Relaxed surfaces of Er2RhBSi2 (Fddd)

Miller indices refer to the conventional cell with roughly a = 7.6 Å, b = 13.2 Å, c = 15.7 Å. A slab's termination, or an adsorbate's site, needn't be the most stable one. Unless it was free, the lattice is the bulk crystal's, which may come from another functional.

A (011) slab (12 B, 24 Er, 12 Rh and 24 Si atoms), relaxed in r2SCAN+rVV10:
72
Lattice="7.6966 0 0 0 10.3178 0 0 0 28.8558" pbc="T T F"
Si 2.737 1.099 7.718
Si 6.932 1.268 7.669
Si 1.111 6.258 7.718
Si 4.613 6.427 7.669
Er 2.911 4.043 8.138
Er 0.937 9.201 8.138
Er 6.719 4.177 8.154
Er 4.826 9.336 8.154
Rh 4.827 1.993 8.359
Rh 6.718 7.152 8.359
B 0.998 1.837 8.48
B 2.85 6.996 8.48
Rh 0.965 3.357 10.091
B 4.819 3.35 10.107
Rh 2.884 8.516 10.091
B 6.726 8.509 10.107
Er 2.888 1.155 10.632
Er 6.727 1.197 10.552
Er 0.961 6.313 10.632
Er 4.818 6.355 10.552
Si 3.048 4.023 10.986
Si 6.583 4.044 10.983
Si 0.8 9.182 10.986
Si 4.962 9.203 10.983
Si 0.814 0.429 12.743
Si 3.034 5.588 12.743
Si 4.957 0.4 12.78
Si 6.588 5.559 12.78
Er 0.964 3.321 13.149
Er 2.884 8.48 13.149
Er 4.808 3.261 13.215
Er 6.737 8.42 13.215
B 6.735 1.094 13.535
B 4.809 6.253 13.535
Rh 2.883 1.149 13.636
Rh 0.966 6.308 13.636
Rh 6.731 2.554 15.22
Rh 4.814 7.713 15.22
B 2.887 2.609 15.32
B 0.961 7.768 15.32
Er 0.96 0.443 15.641
Er 2.888 5.601 15.641
Er 4.812 0.382 15.707
Er 6.732 5.541 15.707
Si 1.109 3.303 16.076
Si 4.662 3.274 16.113
Si 6.883 8.433 16.113
Si 2.74 8.462 16.076
Si 1.114 4.818 17.873
Si 4.648 4.839 17.87
Si 2.734 9.977 17.873
Si 6.897 9.998 17.87
Er 6.736 2.549 18.224
Er 4.809 7.708 18.224
Er 2.878 2.507 18.303
Er 0.97 7.665 18.303
B 0.97 0.353 18.749
B 2.878 5.512 18.749
Rh 4.813 0.346 18.765
Rh 6.732 5.505 18.765
B 4.847 1.866 20.376
B 6.698 7.025 20.376
Rh 0.979 1.71 20.497
Rh 2.869 6.869 20.497
Er 0.978 4.685 20.702
Er 4.785 4.82 20.718
Er 2.871 9.844 20.702
Er 6.76 9.978 20.718
Si 6.585 2.604 21.138
Si 4.96 7.763 21.138
Si 3.083 2.435 21.187
Si 0.765 7.594 21.187

A (112) slab (20 B, 40 Er, 20 Rh and 40 Si atoms), relaxed in r2SCAN+rVV10:
120
Lattice="7.78 0 0 -0.1659 20.5409 0 0 0 26.538" pbc="T T F"
Si 3.859 2.143 7.638
Si 1.898 7.24 7.656
Si 0.092 12.532 7.739
Si 5.86 17.671 7.743
Rh 3.542 12.731 7.834
Rh 1.561 17.826 7.869
B 7.754 2.326 8.115
B 5.785 7.528 8.073
Er 5.834 0.075 8.243
Er 3.87 5.163 8.277
Er 7.704 5.163 8.257
Er 1.88 10.357 8.33
Er 5.793 10.393 8.324
Er -0.115 15.529 8.271
Er 1.96 0.005 8.362
Si 1.836 2.95 8.424
Rh 3.928 8.12 8.44
Si 7.662 8.109 8.403
Er 3.844 15.479 8.391
Rh 5.894 2.947 8.476
Si 5.748 13.328 8.593
Si 3.748 18.399 8.655
B 1.708 13.177 8.79
B 7.495 18.307 8.801
Si 1.782 14.596 10.244
B 5.755 14.62 10.239
B 3.749 19.776 10.207
Si 5.889 4.403 10.336
Rh 1.795 4.492 10.257
Si 3.905 9.555 10.316
Rh 7.601 9.553 10.305
Si 7.574 19.712 10.264
Er 3.776 12.488 10.633
Er 1.878 7.332 10.743
Er 5.757 7.357 10.709
Er 1.774 17.58 10.725
Er 3.835 2.19 10.751
Er 7.761 2.187 10.803
Er 7.62 12.426 10.763
Er 5.644 17.572 10.786
B 7.64 5.131 11.129
B 5.662 10.308 11.108
Rh 3.832 15.345 11.137
Si 7.476 15.335 11.11
Rh 1.842 20.49 11.141
Si 5.489 20.474 11.095
Si 3.825 5.192 11.243
Si 1.838 10.335 11.258
Si 7.672 6.464 12.688
Si 5.677 11.553 12.745
B 3.847 6.553 12.778
B 1.865 11.659 12.826
Si 2.003 1.508 12.916
Rh 5.71 1.474 12.872
Rh 7.528 16.866 12.895
Si 3.831 16.874 12.956
Er 1.874 4.413 13.222
Er 5.74 4.3 13.315
Er 3.763 9.419 13.271
Er 7.69 9.489 13.25
Er 1.771 14.621 13.274
Er 5.677 14.633 13.264
Er 3.686 19.835 13.267
Er 7.539 19.765 13.288
Si 5.611 7.205 13.622
Rh -0.079 12.388 13.643
Si 3.617 12.38 13.582
Rh 1.904 7.239 13.666
B 5.584 17.595 13.712
B 3.768 2.16 13.76
Si 7.723 2.249 13.85
Si 1.771 17.701 13.793
Si 3.789 3.522 15.295
Si 5.61 18.919 15.28
B -0.026 3.582 15.409
Si 1.959 8.78 15.443
Rh 5.606 8.764 15.397
Si -0.028 13.919 15.428
Rh 3.616 13.909 15.401
B 1.786 18.946 15.43
Er 7.634 6.526 15.735
Er 1.857 1.357 15.829
Er 5.736 1.381 15.795
Er 3.779 6.523 15.787
Er 1.804 11.682 15.752
Er 5.675 11.674 15.813
Er 7.608 16.828 15.775
Er 3.672 16.766 15.905
Si 1.725 4.311 16.202
Rh -0.152 19.701 16.233
Si 3.543 19.699 16.222
Rh 5.819 4.221 16.281
B 3.699 9.478 16.331
Si 7.654 9.542 16.274
B 1.693 14.634 16.299
Si 5.667 14.658 16.294
B -0.047 10.948 17.737
B 5.74 16.077 17.748
Si 3.7 10.855 17.883
Si 1.7 15.926 17.945
Rh 3.686 0.593 18.098
Si 7.732 0.604 18.135
Rh 1.72 5.766 18.061
Si 5.778 5.763 18.114
Er 3.604 13.776 18.147
Er 5.654 8.708 18.176
Er 1.655 18.861 18.214
Er 5.568 18.897 18.208
Er 7.69 3.55 18.281
Er 3.744 3.55 18.261
Er 1.78 8.638 18.295
Er 7.563 13.725 18.267
B 7.64 6.387 18.423
B 1.829 1.185 18.465
Rh 5.887 11.428 18.669
Rh 3.906 16.523 18.704
Si 1.588 11.583 18.795
Si 7.356 16.722 18.799
Si 5.716 1.474 18.882
Si 3.755 6.57 18.9

A (001) slab (8 B, 16 Er, 8 Rh and 16 Si atoms), relaxed in r2SCAN+rVV10:
48
Lattice="7.6966 0 0 3.8483 6.7616 0 0 0 30.8644" pbc="T T F"
Er 2.886 1.69 7.996
Er 6.735 1.69 7.968
Rh 4.809 0.671 9.539
Rh 8.66 2.71 9.539
B 0.956 0.513 9.637
B 4.816 2.868 9.637
Si 3.056 3.919 9.611
Si 6.573 3.929 9.554
Si 6.565 6.224 9.611
Si 10.745 6.213 9.554
Er 6.735 1.69 11.475
Er 8.659 5.071 11.501
Er 2.886 1.69 11.554
Er 4.81 5.071 11.666
Si 0.826 0.517 13.517
Si 4.95 0.506 13.451
Si 4.946 2.864 13.517
Si 8.519 2.875 13.451
B 6.733 3.888 13.473
Rh 2.883 4.026 13.491
Rh 6.738 6.116 13.491
B 10.584 6.255 13.473
Er 8.659 5.071 15.335
Er 2.886 1.69 15.425
Er 4.81 5.071 15.439
Er 6.735 1.69 15.529
Si 2.75 3.898 17.347
Si 6.871 6.244 17.347
B 4.809 0.507 17.392
Rh 0.958 0.645 17.373
Rh 4.814 2.735 17.373
B 8.66 2.874 17.392
Si 6.874 3.886 17.413
Si 10.443 6.256 17.413
Er 2.886 1.69 19.198
Er 4.81 5.071 19.31
Er 6.735 1.69 19.364
Er 8.659 5.071 19.389
B 2.88 3.893 21.228
B 6.74 6.249 21.228
Si 1.132 0.538 21.253
Si 4.648 0.548 21.31
Si 4.641 2.843 21.253
Si 8.821 2.833 21.31
Rh 6.733 4.052 21.326
Rh 10.584 6.091 21.326
Er 4.81 5.071 22.868
Er 8.659 5.071 22.897

A (134) slab (32 B, 64 Er, 32 Rh and 64 Si atoms), relaxed in r2SCAN+rVV10:
192
Lattice="13.3792 0 0 -0.1929 22.0233 0 0 0 26.3667" pbc="T T F"
Si 0.389 15.896 7.549
Si 0.736 4.902 7.644
Si 0.333 21.42 7.595
Si 0.562 10.35 7.657
Rh 3.037 4.43 7.812
Rh 2.911 9.986 7.828
Er 1.347 18.584 7.838
Er 1.586 2.045 7.85
Er 1.58 7.642 7.898
Er 1.419 13.075 7.864
B 2.263 15.617 8.004
B 2.228 21.168 8.042
B 13.088 3.665 8.804
Si 5.734 3.401 8.917
B 12.928 9.097 8.852
Rh 3.644 14.45 8.919
Rh 3.567 19.927 8.906
Si 5.912 19.93 8.878
Si 5.731 8.928 8.972
Rh 12.666 14.337 9.026
Si 5.988 14.44 8.965
Rh 12.561 19.77 8.963
Er 11.553 0.284 9.129
Er 4.801 0.57 9.133
Si 11.223 3.096 9.101
Er 4.689 17.144 9.141
Er 11.505 17.073 9.113
Si 10.204 19.651 9.081
Er 11.712 5.962 9.171
Er 4.769 6.091 9.197
Si 10.993 8.751 9.167
Er 4.767 11.633 9.243
Er 11.691 11.666 9.166
Si 10.331 14.254 9.16
B 3.763 3.312 9.359
B 3.75 8.866 9.364
Rh 0.239 2.148 10.234
Si 7.275 12.929 10.182
Si 7.166 18.478 10.177
Si 7.084 1.947 10.339
Rh 9.495 1.984 10.308
Rh 9.459 7.372 10.303
B 9.316 12.943 10.296
B 9.205 18.428 10.301
Si 7.053 7.41 10.359
Rh 0.271 7.667 10.352
Er 1.572 10.302 10.434
Er 8.156 15.765 10.433
B 0.305 18.548 10.432
Er 8.085 21.314 10.389
Si 2.623 2.091 10.501
Er 8.214 4.729 10.455
Er 1.606 4.807 10.515
Si 2.638 7.61 10.524
Er 8.202 10.167 10.456
B 0.401 13.04 10.464
Si 2.476 13.091 10.492
Er 1.425 15.766 10.469
Si 2.382 18.591 10.469
Er 1.334 21.287 10.531
B 10.507 0.582 11.735
B 6.006 0.726 11.66
B 5.977 6.251 11.742
Rh 10.425 11.619 11.685
Rh 5.941 17.071 11.742
Rh 10.336 17.138 11.697
Si 12.702 17.278 11.707
Si 3.931 0.645 11.848
Si 12.586 0.633 11.785
Er 4.913 3.404 11.835
B 10.512 6.122 11.785
Rh 6.028 11.613 11.794
Si 12.786 11.811 11.785
Er 4.813 14.421 11.811
Er 11.548 14.406 11.842
Er 4.742 19.916 11.778
Er 11.471 19.866 11.753
Er 11.624 3.363 11.912
Si 3.919 6.152 11.898
Si 12.58 6.156 11.88
Er 4.902 8.933 11.878
Si 3.575 17.112 11.903
Er 11.583 8.9 11.978
Si 3.664 11.631 11.973
Er 8.304 2.053 13.044
Rh 7.111 4.867 13.045
Er 8.163 12.964 13.04
Er 8.099 18.532 13.007
Rh 6.93 21.386 12.99
Si 9.274 21.388 13.027
Si 9.468 4.884 13.071
Er 8.24 7.505 13.064
B 7.127 10.212 13.147
B 7.053 15.715 13.106
Si 0.587 10.346 13.195
Si 9.176 10.258 13.155
Si 9.086 15.779 13.172
Si 0.497 15.867 13.212
B 2.546 15.913 13.22
Er 1.562 2.049 13.323
Si 0.398 4.737 13.339
B 2.619 10.41 13.26
Er 1.51 13.161 13.327
Er 1.433 18.621 13.303
Si 0.204 21.241 13.296
Rh 2.562 21.258 13.322
Rh 2.743 4.739 13.376
Er 1.574 7.593 13.359
Si 6.009 14.494 14.393
Er 11.469 17.226 14.388
Er 4.952 0.698 14.531
Er 11.62 0.739 14.455
Si 5.934 3.457 14.519
Si 6.098 9.013 14.463
Er 11.504 11.719 14.525
Er 4.77 17.193 14.489
Si 5.754 19.973 14.469
Si 10.472 19.97 14.487
Si 10.659 3.469 14.582
B 12.738 3.52 14.631
Er 4.931 6.209 14.589
Er 11.581 6.259 14.614
Rh 3.731 9.054 14.625
Er 4.859 11.705 14.556
Si 10.266 14.314 14.581
Rh 3.645 14.513 14.573
B 3.696 19.874 14.624
B 12.54 20.004 14.581
B 3.86 3.376 14.706
Si 10.35 8.847 14.659
Rh 12.716 8.987 14.669
Rh 12.627 14.506 14.682
Er 8.338 4.838 15.835
Si 7.035 18.516 15.842
Si 7.243 2.011 15.865
Si 7.29 7.535 15.897
B 9.368 7.578 15.935
Er 1.516 10.361 15.934
Er 8.248 10.359 15.897
Si 7.197 13.034 15.875
B 9.272 13.085 15.902
Er 8.101 15.824 15.932
Er 1.471 15.958 15.911
Er 8.067 21.319 15.852
Er 1.459 21.396 15.911
Si 2.781 2.155 16.028
Er 1.587 4.811 15.977
Rh 9.401 18.458 16.015
Si 2.62 18.716 16.008
Rh 9.627 1.954 16.132
Rh 0.37 2.118 16.059
B 0.468 7.697 16.066
B 0.357 13.183 16.071
Rh 0.214 18.753 16.063
Si 2.507 7.648 16.19
Si 2.398 13.196 16.185
B 6.102 0.79 17.008
B 5.922 17.26 17.002
Er 4.905 14.493 17.123
Er 5.065 3.532 17.233
Er 11.692 3.818 17.238
Er 4.984 8.982 17.226
Si 12.721 11.871 17.207
Er 11.361 14.459 17.2
Si 12.059 17.374 17.2
Er 4.904 20.035 17.17
Er 11.34 20.164 17.196
Si 12.022 1.006 17.266
Si 12.848 6.475 17.286
Er 11.547 9.052 17.253
Rh 10.386 11.788 17.341
Si 4.132 0.701 17.449
Rh 10.49 6.355 17.403
Si 3.684 11.685 17.402
Rh 6.029 11.675 17.448
Si 3.942 17.198 17.394
Si 3.76 6.195 17.489
Rh 6.106 6.198 17.461
B 10.124 17.028 17.515
B 10.157 0.437 17.563
B 7.445 4.958 18.325
B 7.409 10.508 18.363
Er 8.28 2.057 18.516
Er 8.326 7.541 18.529
Er 8.254 13.05 18.503
Rh 6.762 16.139 18.539
Er 8.092 18.483 18.469
Rh 6.636 21.696 18.555
Si 9.111 15.775 18.71
Si 8.937 21.223 18.722
Si 9.34 4.705 18.772
Si 9.284 10.229 18.818
